Relaxed structures from a DFT study of the etch step (*O)3Si(OH) + HCl(g) → (*O)2SiCl(OH) + *OH (HCl breaking the Si-O back bond) on α-cristobalite SiO2(101) with 4.9 single silanols per nm²

They can include metastable forms and reference structures, such as a clean host or a free molecule. Learned potentials proposed many of the starting structures, and made any amorphous part.

A slab (ClH17O64Si32), relaxed in r2SCAN+rVV10 with the first 40 atoms held:
114
Lattice="12.8567 0 0 -2.0524 12.6918 0 0 0 22.5" pbc="T T F"
H 7.08 2.814 6
H 3.353 5.987 6
H -0.375 9.16 6
H 8.755 12.333 6
H 1.73 0.184 6.474
H 10.859 3.357 6.474
H 7.132 6.53 6.474
H 3.405 9.703 6.474
O 5.86 1.102 7.332
O 2.133 4.275 7.332
O 11.262 7.448 7.332
O 7.535 10.621 7.332
Si 6.589 2.542 7.355
Si 2.862 5.715 7.355
Si -0.866 8.888 7.355
Si 8.264 12.061 7.355
Si 2.254 0.295 7.843
O 9.267 0.518 7.774
Si 11.383 3.467 7.843
O 5.539 3.691 7.774
Si 7.656 6.64 7.843
O 1.812 6.864 7.774
Si 3.929 9.813 7.843
O 10.941 10.037 7.774
O 0 2.816 7.898
O 9.129 5.989 7.898
O 5.402 9.162 7.898
O 1.675 12.335 7.898
Si 5.232 0.017 8.345
O 2.383 1.84 8.29
Si 1.505 3.19 8.345
O 11.512 5.013 8.29
Si 10.634 6.363 8.345
O 7.785 8.186 8.29
Si 6.907 9.536 8.345
O 4.058 11.358 8.29
O 7.806 2.577 8.414
O 4.078 5.75 8.414
O 0.351 8.923 8.414
O 9.481 12.096 8.414
Si 10.772 11.235 8.849
Si 9.108 1.72 8.85
O 10.409 2.676 8.864
Si 5.379 4.895 8.854
O 6.681 5.848 8.863
Si 1.65 8.066 8.857
O 2.953 9.021 8.863
O -0.773 12.184 8.867
O 1.537 3.826 9.825
O 10.671 7.01 9.819
O 6.947 10.184 9.818
O 5.234 0.608 9.853
O 10.495 10.655 10.327
O 8.931 1.152 10.354
O 5.2 4.339 10.362
O 1.465 7.502 10.36
O 0.15 2.108 11.238
O 9.242 5.31 11.209
O 5.487 8.499 11.2
Si 4.607 0.388 11.325
Si 0.888 3.549 11.272
Si 10.009 6.736 11.258
Si 6.285 9.907 11.253
O 1.767 11.672 11.381
O -0.159 4.73 11.616
O 8.968 7.918 11.604
O 5.263 11.11 11.602
O 3.628 1.619 11.678
Si 11.044 10.805 11.841
Si 9.443 1.357 11.878
Si 5.692 4.549 11.893
Si 1.934 7.688 11.902
O -0.35 10.138 11.91
O 10.911 0.741 12.106
O 7.165 3.935 12.124
O 3.421 7.097 12.123
O 9.539 2.915 12.28
O 5.806 6.114 12.286
O 2.027 9.241 12.332
O -1.65 12.359 12.25
O 5.802 0.399 12.43
Si 12.468 1.067 12.368
O 2.05 3.594 12.394
Si 8.713 4.298 12.367
O 11.17 6.749 12.381
Si 4.962 7.487 12.36
O 7.435 9.918 12.386
Si 1.122 10.582 12.402
Si -0.377 5.871 12.748
Si 5.093 12.25 12.729
O 8.399 0.559 12.825
Si 3.382 2.771 12.796
O 0.905 6.851 12.83
Si 8.747 9.041 12.752
O 10.024 10.027 12.831
O 4.652 3.77 12.85
O -0.165 1.741 13.834
O 8.938 5.012 13.816
O 5.177 8.235 13.799
O 0.958 11.162 13.893
H 0.721 1.655 14.21
O 3.034 2.137 14.245
H 9.839 4.962 14.167
O -0.746 5.168 14.17
H 6.071 8.172 14.166
O 8.383 8.318 14.164
H 4.938 10.54 14.202
O 4.901 11.508 14.188
H 8.715 7.423 14.301
H -0.349 4.311 14.359
H 1.663 11.51 14.451
H 3.689 1.593 14.703
H 3.877 12.156 15.208
Cl 4.965 0.005 15.974

A slab (ClH17O64Si32), relaxed in r2SCAN+rVV10 with the first 40 atoms held:
114
Lattice="12.8567 0 0 -2.0524 12.6918 0 0 0 22.5" pbc="T T F"
H 7.08 2.814 6
H 3.353 5.987 6
H -0.375 9.16 6
H 8.755 12.333 6
H 1.73 0.184 6.474
H 10.859 3.357 6.474
H 7.132 6.53 6.474
H 3.405 9.703 6.474
O 5.86 1.102 7.332
O 2.133 4.275 7.332
O 11.262 7.448 7.332
O 7.535 10.621 7.332
Si 6.589 2.542 7.355
Si 2.862 5.715 7.355
Si -0.866 8.888 7.355
Si 8.264 12.061 7.355
Si 2.254 0.295 7.843
O 9.267 0.518 7.774
Si 11.383 3.467 7.843
O 5.539 3.691 7.774
Si 7.656 6.64 7.843
O 1.812 6.864 7.774
Si 3.929 9.813 7.843
O 10.941 10.037 7.774
O 0 2.816 7.898
O 9.129 5.989 7.898
O 5.402 9.162 7.898
O 1.675 12.335 7.898
Si 5.232 0.017 8.345
O 2.383 1.84 8.29
Si 1.505 3.19 8.345
O 11.512 5.013 8.29
Si 10.634 6.363 8.345
O 7.785 8.186 8.29
Si 6.907 9.536 8.345
O 4.058 11.358 8.29
O 7.806 2.577 8.414
O 4.078 5.75 8.414
O 0.351 8.923 8.414
O 9.481 12.096 8.414
Si 9.107 1.72 8.851
O 10.408 2.675 8.863
Si 5.379 4.894 8.854
O 6.681 5.848 8.863
Si 1.65 8.065 8.854
O 2.952 9.021 8.864
Si 10.776 11.238 8.85
O -0.773 12.188 8.865
O 5.251 0.627 9.838
O 1.534 3.818 9.831
O 10.668 7.01 9.819
O 6.922 10.184 9.822
O 8.924 1.145 10.35
O 10.534 10.672 10.342
O 5.199 4.331 10.359
O 1.454 7.491 10.351
O 0.121 2.115 11.242
O 9.229 5.321 11.217
O 5.485 8.501 11.225
Si 4.603 0.404 11.296
Si 0.879 3.547 11.276
Si 10.004 6.743 11.259
Si 6.271 9.916 11.269
O 1.737 11.697 11.32
O 3.611 1.633 11.624
O -0.154 4.739 11.621
O 8.975 7.935 11.604
O 5.245 11.11 11.642
Si 9.424 1.355 11.876
Si 5.69 4.541 11.89
Si 1.936 7.681 11.887
Si 11.056 10.827 11.865
O -0.333 10.181 12
O 10.89 0.727 12.107
O 7.161 3.925 12.124
O 3.415 7.076 12.102
O 9.543 2.917 12.262
O 5.803 6.104 12.281
O 2.044 9.241 12.291
O -1.649 12.383 12.292
O 5.779 0.416 12.409
Si 12.438 1.081 12.376
O 2.032 3.566 12.411
Si 8.71 4.295 12.366
O 11.168 6.755 12.381
Si 4.952 7.473 12.367
O 7.439 9.929 12.384
Si 1.181 10.599 12.384
Si -0.378 5.883 12.749
O 8.371 0.581 12.828
Si 3.383 2.755 12.775
O 4.645 3.76 12.846
O 0.901 6.867 12.829
Si 8.748 9.056 12.754
O 10.025 10.045 12.836
Si 5.064 12.267 12.756
O -0.221 1.771 13.839
O 8.934 4.994 13.822
O 5.124 8.191 13.82
O 1.353 11.14 13.9
H 1.047 12.018 14.144
H 0.661 1.709 14.226
O 3.073 2.043 14.201
H 9.833 4.943 14.175
O -0.744 5.182 14.173
H 6.016 8.189 14.192
O 8.395 8.336 14.168
O 4.875 11.595 14.238
H 8.733 7.445 14.313
H 4.677 10.651 14.273
H -0.352 4.323 14.361
H 3.81 1.731 14.752
H 3.867 12.502 15.289
Cl 5.216 0.597 16.087

A slab (ClH17O64Si32), relaxed in r2SCAN+rVV10 with the first 40 atoms held:
114
Lattice="12.8567 0 0 -2.0524 12.6918 0 0 0 22.5" pbc="T T F"
H 7.08 2.814 6
H 3.353 5.987 6
H -0.375 9.16 6
H 8.755 12.333 6
H 1.73 0.184 6.474
H 10.859 3.357 6.474
H 7.132 6.53 6.474
H 3.405 9.703 6.474
O 5.86 1.102 7.332
O 2.133 4.275 7.332
O 11.262 7.448 7.332
O 7.535 10.621 7.332
Si 6.589 2.542 7.355
Si 2.862 5.715 7.355
Si -0.866 8.888 7.355
Si 8.264 12.061 7.355
Si 2.254 0.295 7.843
O 9.267 0.518 7.774
Si 11.383 3.467 7.843
O 5.539 3.691 7.774
Si 7.656 6.64 7.843
O 1.812 6.864 7.774
Si 3.929 9.813 7.843
O 10.941 10.037 7.774
O 0 2.816 7.898
O 9.129 5.989 7.898
O 5.402 9.162 7.898
O 1.675 12.335 7.898
Si 5.232 0.017 8.345
O 2.383 1.84 8.29
Si 1.505 3.19 8.345
O 11.512 5.013 8.29
Si 10.634 6.363 8.345
O 7.785 8.186 8.29
Si 6.907 9.536 8.345
O 4.058 11.358 8.29
O 7.806 2.577 8.414
O 4.078 5.75 8.414
O 0.351 8.923 8.414
O 9.481 12.096 8.414
Si 5.372 4.892 8.845
Si 9.103 1.718 8.854
O 10.407 2.673 8.865
O 6.682 5.839 8.868
Si 1.653 8.066 8.853
O 2.954 9.023 8.862
Si 10.78 11.238 8.855
O -0.774 12.194 8.863
O 5.279 0.668 9.816
O 1.518 3.828 9.827
O 10.663 6.973 9.839
O 6.935 10.179 9.823
O 5.115 4.312 10.333
O 8.896 1.151 10.352
O 1.486 7.502 10.357
O 10.598 10.67 10.357
O 5.557 8.459 11.238
O 1.776 11.674 11.201
Si 4.612 0.396 11.251
O 0.11 2.171 11.29
Si 0.888 3.591 11.292
O 9.256 5.319 11.321
Si 10.042 6.736 11.307
Si 6.292 9.903 11.272
O 3.584 1.594 11.586
O 9.022 7.945 11.635
O 5.242 11.076 11.629
O -0.118 4.798 11.656
Si 5.671 4.482 11.836
Si 9.391 1.32 11.885
Si 1.986 7.72 11.884
Si 11.092 10.874 11.888
O 7.137 3.829 11.955
O 10.873 0.716 12.067
O 3.457 7.099 12.117
O -0.287 10.267 12.111
O 9.492 2.875 12.319
O 5.805 6.028 12.268
O 2.108 9.286 12.261
O -1.653 12.437 12.278
O 5.77 0.412 12.38
Si 12.401 1.112 12.386
O 2.087 3.606 12.382
Si 8.645 4.248 12.365
O 11.206 6.758 12.424
Si 5.009 7.433 12.375
O 7.463 9.943 12.387
Si 1.257 10.652 12.355
Si 3.368 2.7 12.745
O 8.366 0.5 12.83
O 4.683 3.666 12.85
Si -0.304 5.934 12.806
O 0.942 6.959 12.844
Si 8.783 9.085 12.761
O 10.055 10.079 12.843
Si 5.023 12.223 12.757
O 8.731 4.955 13.828
O 5.245 8.104 13.839
O 1.469 11.375 13.803
O 12.501 1.766 13.87
O 3.078 1.98 14.169
H 6.155 8.084 14.167
O 8.418 8.391 14.189
H 2.362 11.314 14.171
O 4.645 11.531 14.181
H 3.306 1.046 14.252
H 0.523 1.872 14.252
O -0.405 5.281 14.279
H 5.782 3.098 14.371
H 11.912 4.493 14.387
H 8.895 7.588 14.425
H 5.048 10.681 14.387
H 8.292 4.471 14.54
Cl 6.662 2.757 15.261

A slab (ClH17O64Si32), relaxed in r2SCAN+rVV10 with the first 40 atoms held:
114
Lattice="12.8567 0 0 -2.0524 12.6918 0 0 0 22.5" pbc="T T F"
H 7.08 2.814 6
H 3.353 5.987 6
H -0.375 9.16 6
H 8.755 12.333 6
H 1.73 0.184 6.474
H 10.859 3.357 6.474
H 7.132 6.53 6.474
H 3.405 9.703 6.474
O 5.86 1.102 7.332
O 2.133 4.275 7.332
O 11.262 7.448 7.332
O 7.535 10.621 7.332
Si 6.589 2.542 7.355
Si 2.862 5.715 7.355
Si -0.866 8.888 7.355
Si 8.264 12.061 7.355
Si 2.254 0.295 7.843
O 9.267 0.518 7.774
Si 11.383 3.467 7.843
O 5.539 3.691 7.774
Si 7.656 6.64 7.843
O 1.812 6.864 7.774
Si 3.929 9.813 7.843
O 10.941 10.037 7.774
O 0 2.816 7.898
O 9.129 5.989 7.898
O 5.402 9.162 7.898
O 1.675 12.335 7.898
Si 5.232 0.017 8.345
O 2.383 1.84 8.29
Si 1.505 3.19 8.345
O 11.512 5.013 8.29
Si 10.634 6.363 8.345
O 7.785 8.186 8.29
Si 6.907 9.536 8.345
O 4.058 11.358 8.29
O 7.806 2.577 8.414
O 4.078 5.75 8.414
O 0.351 8.923 8.414
O 9.481 12.096 8.414
Si 5.38 4.895 8.848
Si 10.778 11.24 8.849
Si 9.105 1.718 8.851
O 10.407 2.674 8.864
O 6.68 5.85 8.864
Si 1.649 8.066 8.855
O 2.953 9.019 8.863
O -0.773 12.192 8.864
O 5.26 0.643 9.831
O 1.543 3.815 9.833
O 10.626 6.989 9.832
O 6.948 10.166 9.824
O 8.905 1.133 10.343
O 10.564 10.684 10.347
O 5.208 4.321 10.35
O 1.438 7.514 10.357
O 0.068 2.137 11.213
Si 4.607 0.393 11.28
Si 0.862 3.548 11.267
O 9.18 5.356 11.303
Si 9.983 6.768 11.296
O 5.454 8.549 11.264
Si 6.286 9.941 11.272
O 1.769 11.67 11.273
O 3.587 1.603 11.609
O -0.144 4.758 11.61
O 8.986 7.984 11.65
O 5.29 11.175 11.574
Si 9.4 1.343 11.87
Si 5.675 4.547 11.882
Si 1.933 7.682 11.892
Si 11.077 10.868 11.869
O -0.312 10.225 12.036
O 10.869 0.71 12.084
O 3.411 7.06 12.065
O 9.52 2.911 12.229
O 7.123 3.889 12.18
O 5.79 6.106 12.266
O 2.054 9.238 12.328
O -1.632 12.433 12.279
O 5.765 0.417 12.41
Si 12.406 1.101 12.351
O 2.002 3.512 12.419
Si 8.682 4.28 12.411
O 11.176 6.761 12.384
Si 4.942 7.478 12.372
O 7.434 9.939 12.403
Si 1.216 10.614 12.379
O 8.356 0.581 12.843
Si 3.372 2.729 12.754
O 4.616 3.76 12.824
Si -0.376 5.886 12.756
O 0.904 6.873 12.839
Si 8.774 9.115 12.803
O 10.041 10.117 12.843
Si 5.05 12.255 12.754
O -0.281 1.814 13.811
O 8.828 4.87 13.908
O 5.203 8.064 13.863
O 1.43 11.245 13.866
H 5.004 8.99 14.045
H 1.077 12.126 14.032
O 4.841 11.432 14.141
O 3.172 1.992 14.196
H 6.493 2.712 14.173
H 9.708 5.087 14.238
O -0.712 5.164 14.172
H 0.558 1.683 14.264
H -0.441 4.245 14.277
O 8.633 8.477 14.276
H 7.812 8.02 14.483
H 4.009 11.585 14.599
H 3.93 2.043 14.795
Cl 6.289 2.196 15.337

A slab (ClH17O64Si32), relaxed in r2SCAN+rVV10 with the first 40 atoms held:
114
Lattice="12.8567 0 0 -2.0524 12.6918 0 0 0 22.5" pbc="T T F"
H 7.08 2.814 6
H 3.353 5.987 6
H -0.375 9.16 6
H 8.755 12.333 6
H 1.73 0.184 6.474
H 10.859 3.357 6.474
H 7.132 6.53 6.474
H 3.405 9.703 6.474
O 5.86 1.102 7.332
O 2.133 4.275 7.332
O 11.262 7.448 7.332
O 7.535 10.621 7.332
Si 6.589 2.542 7.355
Si 2.862 5.715 7.355
Si -0.866 8.888 7.355
Si 8.264 12.061 7.355
Si 2.254 0.295 7.843
O 9.267 0.518 7.774
Si 11.383 3.467 7.843
O 5.539 3.691 7.774
Si 7.656 6.64 7.843
O 1.812 6.864 7.774
Si 3.929 9.813 7.843
O 10.941 10.037 7.774
O 0 2.816 7.898
O 9.129 5.989 7.898
O 5.402 9.162 7.898
O 1.675 12.335 7.898
Si 5.232 0.017 8.345
O 2.383 1.84 8.29
Si 1.505 3.19 8.345
O 11.512 5.013 8.29
Si 10.634 6.363 8.345
O 7.785 8.186 8.29
Si 6.907 9.536 8.345
O 4.058 11.358 8.29
O 7.806 2.577 8.414
O 4.078 5.75 8.414
O 0.351 8.923 8.414
O 9.481 12.096 8.414
Si 9.104 1.717 8.85
Si 5.382 4.895 8.845
O 10.406 2.671 8.865
O 6.679 5.851 8.86
Si 1.65 8.064 8.854
O 2.951 9.022 8.86
Si 10.78 11.238 8.852
O -0.773 12.193 8.861
O 5.252 0.643 9.839
O 1.517 3.849 9.816
O 10.635 7.03 9.815
O 6.961 10.158 9.823
O 8.897 1.111 10.347
O 5.232 4.292 10.335
O 1.463 7.484 10.347
O 10.583 10.677 10.351
H 5.399 12.052 10.844
Si 4.555 0.54 11.295
O -0.029 2.291 11.251
Si 0.808 3.675 11.25
O 9.016 5.579 11.276
Si 9.925 6.919 11.254
Si 6.21 10.043 11.25
O 5.392 8.655 11.352
O 5.171 11.277 11.37
O 1.736 11.821 11.403
O 3.523 1.774 11.519
O -0.175 4.922 11.54
O 8.994 8.197 11.551
Si 9.381 1.517 11.851
Si 5.661 4.605 11.863
Si 1.914 7.749 11.884
Si 11.049 10.964 11.877
O 9.551 3.117 11.96
O 5.776 6.182 12.133
O -0.347 10.345 12.139
O 10.808 0.86 12.195
O 7.111 3.978 12.242
O 3.371 7.122 12.168
O 2.028 9.325 12.19
O -1.699 12.547 12.17
Si 8.671 4.415 12.345
O 5.697 0.726 12.414
Si 12.372 1.214 12.38
O 1.951 3.677 12.399
O 11.082 6.863 12.387
Si 4.915 7.526 12.415
O 7.36 10.11 12.388
Si 1.201 10.689 12.438
Si 3.312 2.861 12.711
Si -0.437 6.012 12.713
Si 8.697 9.274 12.732
O 4.58 3.866 12.813
O 0.828 7.009 12.834
O 8.283 0.971 12.894
O 9.97 10.265 12.859
Si 6.828 0.769 13.549
O -0.214 1.845 13.855
O 8.977 4.897 13.862
O 5.114 8.034 13.935
O 1.344 11.204 13.965
O 3.042 2.154 14.148
H 9.908 4.93 14.129
O -0.804 5.254 14.11
O 8.34 8.526 14.131
H 0.673 1.726 14.217
H 6.011 8.242 14.224
H 6.562 2.839 14.314
H -0.317 4.456 14.338
H 2.224 11.191 14.357
H 8.922 7.835 14.456
H 3.8 1.835 14.647
O 6.465 1.931 14.621
Cl 4.723 11.733 14.626

A slab (ClH17O64Si32), relaxed in r2SCAN+rVV10 with the first 40 atoms held:
114
Lattice="12.8567 0 0 -2.0524 12.6918 0 0 0 22.5" pbc="T T F"
H 7.08 2.814 6
H 3.353 5.987 6
H -0.375 9.16 6
H 8.755 12.333 6
H 1.73 0.184 6.474
H 10.859 3.357 6.474
H 7.132 6.53 6.474
H 3.405 9.703 6.474
O 5.86 1.102 7.332
O 2.133 4.275 7.332
O 11.262 7.448 7.332
O 7.535 10.621 7.332
Si 6.589 2.542 7.355
Si 2.862 5.715 7.355
Si -0.866 8.888 7.355
Si 8.264 12.061 7.355
Si 2.254 0.295 7.843
O 9.267 0.518 7.774
Si 11.383 3.467 7.843
O 5.539 3.691 7.774
Si 7.656 6.64 7.843
O 1.812 6.864 7.774
Si 3.929 9.813 7.843
O 10.941 10.037 7.774
O 0 2.816 7.898
O 9.129 5.989 7.898
O 5.402 9.162 7.898
O 1.675 12.335 7.898
Si 5.232 0.017 8.345
O 2.383 1.84 8.29
Si 1.505 3.19 8.345
O 11.512 5.013 8.29
Si 10.634 6.363 8.345
O 7.785 8.186 8.29
Si 6.907 9.536 8.345
O 4.058 11.358 8.29
O 7.806 2.577 8.414
O 4.078 5.75 8.414
O 0.351 8.923 8.414
O 9.481 12.096 8.414
Si 9.105 1.718 8.853
O 10.407 2.675 8.861
Si 5.376 4.892 8.853
O 6.681 5.841 8.865
Si 1.65 8.068 8.855
O 2.956 9.016 8.864
Si 10.778 11.239 8.852
O -0.772 12.19 8.865
O 5.278 0.647 9.829
O 1.532 3.833 9.822
O 10.667 7.013 9.819
O 6.905 10.161 9.83
O 8.925 1.152 10.355
O 5.169 4.311 10.353
O 1.438 7.529 10.365
O 10.566 10.681 10.352
O 0.07 2.17 11.239
O 9.127 5.427 11.225
O 5.684 8.288 11.249
Si 4.6 0.404 11.261
Si 0.862 3.582 11.261
Si 9.984 6.802 11.26
Si 6.254 9.815 11.262
O 1.849 11.64 11.293
O 3.472 1.546 11.506
O 5.044 10.857 11.528
O -0.151 4.787 11.599
O 9.01 8.037 11.594
Si 9.411 1.433 11.871
Si 5.657 4.43 11.889
Si 1.937 7.691 11.898
Si 11.058 10.894 11.88
O 7.153 3.849 12.084
O 3.419 7.084 12.056
O -0.318 10.279 12.064
O 10.851 0.769 12.159
O 9.6 3.016 12.152
Si 8.681 4.33 12.332
O -1.67 12.457 12.269
O 5.695 0.594 12.428
Si 12.403 1.14 12.384
O 2.042 3.59 12.379
O 5.712 5.946 12.411
O 11.147 6.767 12.386
Si 4.97 7.379 12.39
O 2.035 9.241 12.363
O 7.413 9.977 12.385
Si 1.216 10.629 12.394
H 4.615 10.745 12.385
Si 3.305 2.634 12.695
Si -0.39 5.904 12.749
O 4.659 3.534 12.818
O 0.895 6.884 12.839
Si 8.741 9.137 12.756
O 8.324 0.791 12.874
O 10.016 10.133 12.853
Si 6.862 0.708 13.526
O -0.222 1.839 13.839
O 8.861 4.975 13.815
O 5.067 8.124 13.826
O 1.329 11.364 13.852
O 2.968 1.878 14.097
H 3.203 0.943 14.17
H 0.674 1.768 14.195
H 9.745 4.905 14.197
O -0.742 5.177 14.162
H 5.947 8.288 14.185
O 8.406 8.403 14.167
H 5.967 2.606 14.254
H -0.394 4.289 14.305
H 8.772 7.528 14.325
H 2.099 11.148 14.389
O 6.574 1.918 14.548
Cl 4.742 11.668 14.641

A slab (ClH17O64Si32), relaxed in r2SCAN+rVV10 with the first 40 atoms held:
114
Lattice="12.8567 0 0 -2.0524 12.6918 0 0 0 22.5" pbc="T T F"
H 7.08 2.814 6
H 3.353 5.987 6
H -0.375 9.16 6
H 8.755 12.333 6
H 1.73 0.184 6.474
H 10.859 3.357 6.474
H 7.132 6.53 6.474
H 3.405 9.703 6.474
O 5.86 1.102 7.332
O 2.133 4.275 7.332
O 11.262 7.448 7.332
O 7.535 10.621 7.332
Si 6.589 2.542 7.355
Si 2.862 5.715 7.355
Si -0.866 8.888 7.355
Si 8.264 12.061 7.355
Si 2.254 0.295 7.843
O 9.267 0.518 7.774
Si 11.383 3.467 7.843
O 5.539 3.691 7.774
Si 7.656 6.64 7.843
O 1.812 6.864 7.774
Si 3.929 9.813 7.843
O 10.941 10.037 7.774
O 0 2.816 7.898
O 9.129 5.989 7.898
O 5.402 9.162 7.898
O 1.675 12.335 7.898
Si 5.232 0.017 8.345
O 2.383 1.84 8.29
Si 1.505 3.19 8.345
O 11.512 5.013 8.29
Si 10.634 6.363 8.345
O 7.785 8.186 8.29
Si 6.907 9.536 8.345
O 4.058 11.358 8.29
O 7.806 2.577 8.414
O 4.078 5.75 8.414
O 0.351 8.923 8.414
O 9.481 12.096 8.414
Si 9.105 1.718 8.85
O 10.406 2.672 8.865
Si 5.376 4.892 8.851
O 6.679 5.845 8.865
Si 1.648 8.067 8.856
O 2.953 9.019 8.861
Si 10.781 11.239 8.851
O -0.772 12.193 8.861
O 5.297 0.635 9.838
O 1.527 3.853 9.811
O 10.621 7.017 9.821
O 6.969 10.136 9.833
O 8.902 1.116 10.345
O 5.169 4.305 10.344
O 1.439 7.53 10.365
O 10.589 10.688 10.353
H 5.354 11.933 10.899
O 0.013 2.247 11.22
Si 0.83 3.644 11.244
Si 4.577 0.456 11.269
O 9.048 5.514 11.285
Si 9.933 6.872 11.274
O 5.44 8.539 11.332
Si 6.238 9.949 11.26
O 1.793 11.711 11.298
O 5.147 11.14 11.408
O 3.496 1.644 11.49
O -0.166 4.869 11.557
O 8.988 8.138 11.59
Si 9.387 1.474 11.859
Si 5.628 4.507 11.882
Si 1.899 7.724 11.908
Si 11.055 10.956 11.882
O 9.546 3.065 12.052
O 7.101 3.893 12.139
O 3.364 7.09 12.126
O -0.332 10.339 12.125
O 10.827 0.826 12.168
O -1.677 12.534 12.211
O 5.715 6.063 12.281
O 2.023 9.284 12.327
O 5.678 0.631 12.433
Si 12.383 1.203 12.367
O 1.997 3.641 12.37
Si 8.637 4.37 12.355
O 11.107 6.818 12.383
Si 4.911 7.454 12.414
O 7.363 10.015 12.416
Si 1.214 10.678 12.411
Si 3.285 2.72 12.689
Si -0.433 5.952 12.737
O 4.602 3.668 12.828
O 0.836 6.952 12.85
Si 8.734 9.222 12.782
O 9.982 10.248 12.85
O 8.292 0.838 12.857
Si 6.843 0.693 13.539
O -0.227 1.891 13.824
O 8.803 4.887 13.874
O 5.209 7.984 13.921
O 1.374 11.386 13.874
O 2.932 1.952 14.079
O -0.774 5.189 14.129
H 5.029 8.905 14.129
H 3.24 1.046 14.201
H 0.676 1.831 14.168
H -0.466 4.282 14.241
H 9.688 5.096 14.198
O 8.62 8.528 14.233
H 6.151 2.673 14.291
H 2.213 11.254 14.33
H 7.825 8.024 14.428
O 6.535 1.851 14.614
Cl 4.754 11.652 14.645

A slab (ClH17O64Si32), relaxed in r2SCAN+rVV10 with the first 40 atoms held:
114
Lattice="12.8567 0 0 -2.0524 12.6918 0 0 0 22.5" pbc="T T F"
H 7.08 2.814 6
H 3.353 5.987 6
H -0.375 9.16 6
H 8.755 12.333 6
H 1.73 0.184 6.474
H 10.859 3.357 6.474
H 7.132 6.53 6.474
H 3.405 9.703 6.474
O 5.86 1.102 7.332
O 2.133 4.275 7.332
O 11.262 7.448 7.332
O 7.535 10.621 7.332
Si 6.589 2.542 7.355
Si 2.862 5.715 7.355
Si -0.866 8.888 7.355
Si 8.264 12.061 7.355
Si 2.254 0.294 7.843
O 9.266 0.518 7.774
Si 11.383 3.467 7.843
O 5.539 3.691 7.774
Si 7.656 6.64 7.843
O 1.812 6.864 7.774
Si 3.929 9.813 7.843
O 10.942 10.037 7.774
O 0 2.816 7.898
O 9.129 5.989 7.898
O 5.402 9.162 7.898
O 1.675 12.335 7.898
Si 5.232 0.017 8.345
O 2.383 1.84 8.29
Si 1.505 3.19 8.345
O 11.512 5.013 8.29
Si 10.634 6.363 8.345
O 7.785 8.186 8.29
Si 6.907 9.536 8.345
O 4.058 11.358 8.29
O 7.806 2.577 8.414
O 4.078 5.75 8.414
O 0.351 8.923 8.414
O 9.48 12.096 8.414
Si 5.38 4.895 8.85
Si 9.103 1.716 8.856
O 10.406 2.669 8.867
O 6.679 5.851 8.861
Si 1.65 8.064 8.852
O 2.951 9.022 8.861
Si 10.781 11.237 8.854
O -0.774 12.194 8.862
O 5.255 0.634 9.842
O 1.509 3.838 9.821
O 10.64 7.026 9.816
O 6.968 10.181 9.816
O 5.206 4.319 10.345
O 1.457 7.481 10.343
O 8.884 1.119 10.354
O 10.603 10.666 10.352
H 5.288 11.928 10.9
O -0.035 2.256 11.245
O 5.455 8.54 11.246
Si 6.231 9.956 11.23
Si 4.547 0.528 11.293
Si 0.796 3.646 11.251
O 9.093 5.482 11.257
Si 9.944 6.859 11.257
O 5.138 11.142 11.438
O 1.75 11.794 11.39
O 3.498 1.742 11.517
O -0.189 4.89 11.546
O 8.972 8.109 11.568
Si 9.364 1.449 11.878
Si 5.657 4.566 11.882
Si 1.92 7.731 11.877
Si 11.055 10.936 11.887
O 9.534 3.035 12.096
O 3.386 7.113 12.137
O 10.805 0.795 12.171
O 7.119 3.944 12.169
O 5.779 6.133 12.234
O 2.035 9.304 12.198
O -0.336 10.336 12.177
O -1.702 12.516 12.194
O 5.695 0.732 12.406
Si 12.359 1.182 12.375
O 1.935 3.65 12.401
Si 8.664 4.372 12.361
O 11.103 6.85 12.388
Si 4.932 7.498 12.38
O 7.353 10.03 12.393
Si 1.219 10.676 12.446
Si 3.293 2.83 12.714
Si -0.426 5.986 12.72
Si 8.703 9.203 12.738
O 4.563 3.824 12.808
O 0.849 6.974 12.829
O 9.967 10.206 12.839
O 8.286 0.795 12.886
Si 6.832 0.515 13.52
O -0.249 1.827 13.848
O 5.125 8.174 13.842
H 4.943 11.002 13.782
O 8.934 4.954 13.851
O 1.421 11.208 13.961
O 3.004 2.117 14.143
H 9.855 4.945 14.15
O -0.788 5.24 14.122
O 8.351 8.475 14.149
H 0.636 1.713 14.218
H 6.025 8.215 14.192
H -0.325 4.425 14.34
H 2.322 11.237 14.305
O 4.628 11.774 14.263
H 8.867 7.711 14.423
H 3.755 1.79 14.65
Cl 6.469 1.871 15.002
